Relaxed structures from a DFT study of these cases:
- an O vacancy with added H and F near the interface of amorphous HfO2 on amorphous InGaZn4O7
- an O vacancy near the interface of amorphous HfO2 on amorphous InGaZn4O7

They can include metastable forms and reference structures, such as a clean host or a free molecule. Learned potentials proposed many of the starting structures, and made any amorphous part.

A periodic cell (Ga11Hf40In11O157Zn44), relaxed in r2SCAN:
263
Lattice="11 0 0 0 11 0 0 0 26.5684" pbc="T T T"
O 4.385 8.601 0.185
O 2.979 6.466 0.633
O 10.974 7.099 0.55
In 1.47 2.499 0.824
O 9.736 9.47 0.822
O 6.788 8.906 0.89
Zn 0.189 10.755 1.002
Zn 7.355 7.046 1.08
O 6.189 5.493 1.281
Zn 5.931 1.749 1.377
O 1.329 4.468 1.467
Zn 2.856 8.331 1.476
O 1.856 9.926 1.534
In 7.991 10.464 1.537
O 5.175 10.943 1.491
O 10.866 1.547 1.982
Zn 4.446 5.985 1.951
Zn 3.338 0.027 2.147
O 7.828 1.407 2.222
Zn 10.181 7.904 2.166
O 2.627 1.823 2.449
O 5.377 3.18 2.516
Zn 5.536 9.095 2.466
Ga 9.305 2.333 2.734
O 8.881 4.093 2.662
Zn 6.899 4.308 2.677
O 8.434 7.228 2.758
O 4.245 7.757 2.898
Zn 1.494 5.155 3.217
O 3.482 5.369 3.59
O 7.035 9.934 3.554
Zn 0.988 1.79 3.681
In 3.741 3.163 3.719
O 0.114 6.478 3.655
O 10.235 9.149 3.908
O 3.976 10.563 4.011
In 9.023 5.681 4.104
Zn 5.773 0.158 4.427
O 1.712 3.475 4.415
Zn 8.181 8.647 4.403
O 9.938 1.855 4.481
O 7.059 4.86 4.602
Ga 3.599 6.996 4.624
O 2.182 8.342 4.576
Zn 10.099 10.922 4.7
Ga 0.397 7.938 4.76
O 5.039 2.018 5.031
O 1.248 0.275 5.076
Ga 2.727 10.018 5.173
Zn 6.363 3.336 5.478
O 8.249 7.188 5.655
O 5.017 7.361 5.774
Zn 0.997 4.657 5.853
O 9.998 4.939 5.857
Zn 9.525 3.032 6.081
O 2.341 6.057 6.127
Zn 6.501 6.114 6.091
O 8.848 10.424 6.1
O 5.958 10.791 6.442
Ga 1.163 1.347 6.611
O 0.069 7.951 6.575
O 7.739 2.405 6.749
Zn 4.665 1.321 6.796
O 0.42 2.983 6.895
O 5.318 4.448 6.86
Zn 5.271 8.935 6.885
O 3.247 9.506 6.914
Ga 7.635 0.491 6.975
In 9.419 6.57 7.325
Zn 10.136 9.588 7.334
O 2.828 1.15 7.382
Zn 3.666 5.28 7.37
Zn 1.902 7.663 7.511
O 0.084 0.303 7.695
O 7.543 5.591 7.961
In 6.546 3.681 8.441
Ga 2.608 10.523 8.486
O 5.188 2.029 8.556
O 3.364 6.838 8.626
Zn 0.622 3.93 8.655
O 10.72 5.639 8.697
O 6.103 8.354 8.681
O 9.306 8.436 8.71
O 7.613 0.259 8.79
O 2.575 4.144 8.851
O 1.464 9.11 8.887
Zn 3.268 2.373 9.25
Ga 0.178 1.018 9.408
Zn 4.252 8.342 9.509
Zn 5.707 0.514 9.642
In 6.73 6.499 9.689
O 4.112 10.296 9.673
O 1.973 0.833 9.818
O 10.648 2.699 9.794
In 7.69 9.382 9.9
O 5.313 4.961 10.058
In 10.866 9.017 10.238
In 3.221 5.572 10.346
O 10.035 0.009 10.37
O 7.346 3.138 10.418
Zn 8.218 1.359 10.534
Ga 10.334 5.95 10.458
O 8.499 6.097 10.799
O 0.55 7.206 11.009
O 3.952 2.154 11.112
O 6.849 10.983 11.173
Zn 5.542 3.336 11.326
O 3.679 7.533 11.28
O 6.603 7.878 11.329
O 9.093 8.976 11.48
In 3.261 0.092 11.605
Zn 10.742 2.706 11.746
Zn 8.436 4.341 11.675
O 10.506 4.637 11.761
Zn 1.982 8.134 12.093
O 1.486 10.027 12.103
O 2.518 4.858 12.167
Zn 9.516 10.703 12.32
O 9.11 1.645 12.379
Ga 5.104 8.01 12.408
Zn 8.244 7.609 12.544
Zn 2.734 2.899 12.558
O 4.657 9.766 12.746
O 0.982 2.09 13.049
Zn 6.416 10.69 13.062
O 5.085 3.812 13.154
Zn 0.361 5.685 13.205
O 3.596 0.992 13.55
O 8.091 4.118 13.542
Zn 3.682 5.28 13.678
O 5.371 6.69 13.664
O 9.49 6.737 13.735
O 1.439 7.315 13.727
O 6.611 1.528 13.869
Zn 0.925 10.95 13.869
Ga 8.329 2.318 13.976
Zn 6.412 4.954 13.989
O 10.001 10.027 14.046
O 7.221 9.056 14.058
Zn 10.682 8.19 14.336
Hf 4.785 2.254 14.643
O 2.873 3.298 14.701
Zn 3.852 10.368 14.728
O 10.856 4.662 14.827
Hf 0.795 2.847 15.013
O 1.938 9.745 15.13
O 9.658 2.195 15.287
O 4.291 8.537 15.29
O 3.146 5.891 15.434
Hf 6.112 7.762 15.531
O 0.957 0.971 15.644
Hf 9.199 5.669 15.597
O 7.054 5.914 15.562
Hf 2.343 7.748 15.598
Hf 8.526 9.794 15.608
O 4.84 0.728 16.034
O 5.157 3.815 15.958
O 0.422 7.415 16.107
O 8.739 7.77 16.097
O 7.767 0.62 16.246
O 8.211 4 16.431
O 10.239 9.736 16.625
O 6.68 9.356 16.669
O 1.538 3.449 16.869
Hf 3.274 4.499 16.855
Hf 1.167 10.494 17.034
O 5.277 6.763 17.182
Hf 8.829 2.145 17.252
Hf 6.48 4.828 17.384
Hf 6.062 0.095 17.492
O 2.511 8.752 17.467
O 9.786 5.882 17.588
Hf 10.274 7.862 17.708
O 2.142 0.821 18.121
O 10.401 0.893 18.066
O 2.808 6.063 18.165
O 4.753 4.207 18.349
O 10.128 3.321 18.418
Hf 0.951 2.332 18.532
Hf 4.042 7.769 18.451
O 7.506 3.258 18.614
O 4.859 9.82 18.629
O 7.743 0.605 18.735
O 7.42 5.967 18.806
O 8.69 8.757 18.797
O 0.234 9.509 18.803
O 5.244 1.497 19.11
O 2.282 3.733 19.304
Hf 9.051 4.829 19.29
O 0.502 7.078 19.405
Hf 9.476 10.605 19.525
O 5.584 7.506 19.83
Hf 4.185 3.194 20.005
Hf 1.821 5.609 20.04
Hf 7.624 7.748 20.18
O 2.953 7.561 20.347
Hf 4.414 10.902 20.299
Hf 7.203 1.987 20.385
Hf 1.12 8.754 20.445
O 2.469 10.267 20.423
O 0.761 1.956 20.531
O 10.858 4.668 20.644
O 9.095 1.263 20.719
O 9.008 6.463 20.748
O 5.857 3.449 21.02
O 8.435 3.779 21.025
O 3.442 1.56 21.092
O 3.594 5.019 21.097
O 10.934 10.375 21.108
O 6.237 0.348 21.197
O 8.436 9.55 21.187
Hf 10.204 2.729 21.561
Hf 4.741 7.41 21.676
Hf 1.694 0.627 21.793
O 4.687 9.475 21.803
O 6.741 8.02 22.123
O 10.899 7.988 22.104
O 1.417 6.014 22.187
Hf 10.207 5.887 22.318
O 7.457 2.21 22.706
O 5.726 5.878 22.662
Hf 6.516 10.073 22.726
Hf 6.797 4.108 22.763
Hf 9.826 9.834 22.825
O 10.941 1.231 22.895
O 1.774 9.655 22.91
O 1.85 3.38 23.011
Hf 3.146 4.774 23.097
O 10.335 3.95 23.197
O 8.313 5.592 23.239
O 3.514 7.234 23.29
Hf 1.478 7.674 23.508
O 8.261 10.862 23.549
O 4.711 3.498 23.581
O 2.412 1.002 23.719
O 8.778 8.306 23.827
Hf 7.101 7.055 24.075
O 5.69 0.461 24.152
Hf 0.644 2.48 24.446
O 10.941 6.667 24.5
O 5.906 8.782 24.475
Hf 7.714 1.524 24.649
O 10.869 9.571 24.64
Hf 4.126 1.911 24.762
O 7.351 3.717 24.84
O 2.471 5.698 24.832
Zn 9.264 4.102 24.94
Hf 1.897 10.428 24.937
O 9.556 2.056 25.004
O 5.596 6.111 25.258
O 2.198 8.427 25.271
Hf 3.939 7.193 25.445
O 2.513 2.852 25.62
Hf 9.845 8.066 25.632
O 3.675 0.028 25.735
O 0.077 4.033 25.765
O 8.21 6.911 25.878
O 0.847 0.847 25.989
Hf 5.536 10.142 26.045
O 5.389 2.513 26.199
Zn 6.01 4.398 26.161
O 7.278 0.289 26.254
Hf 1.139 5.643 26.404
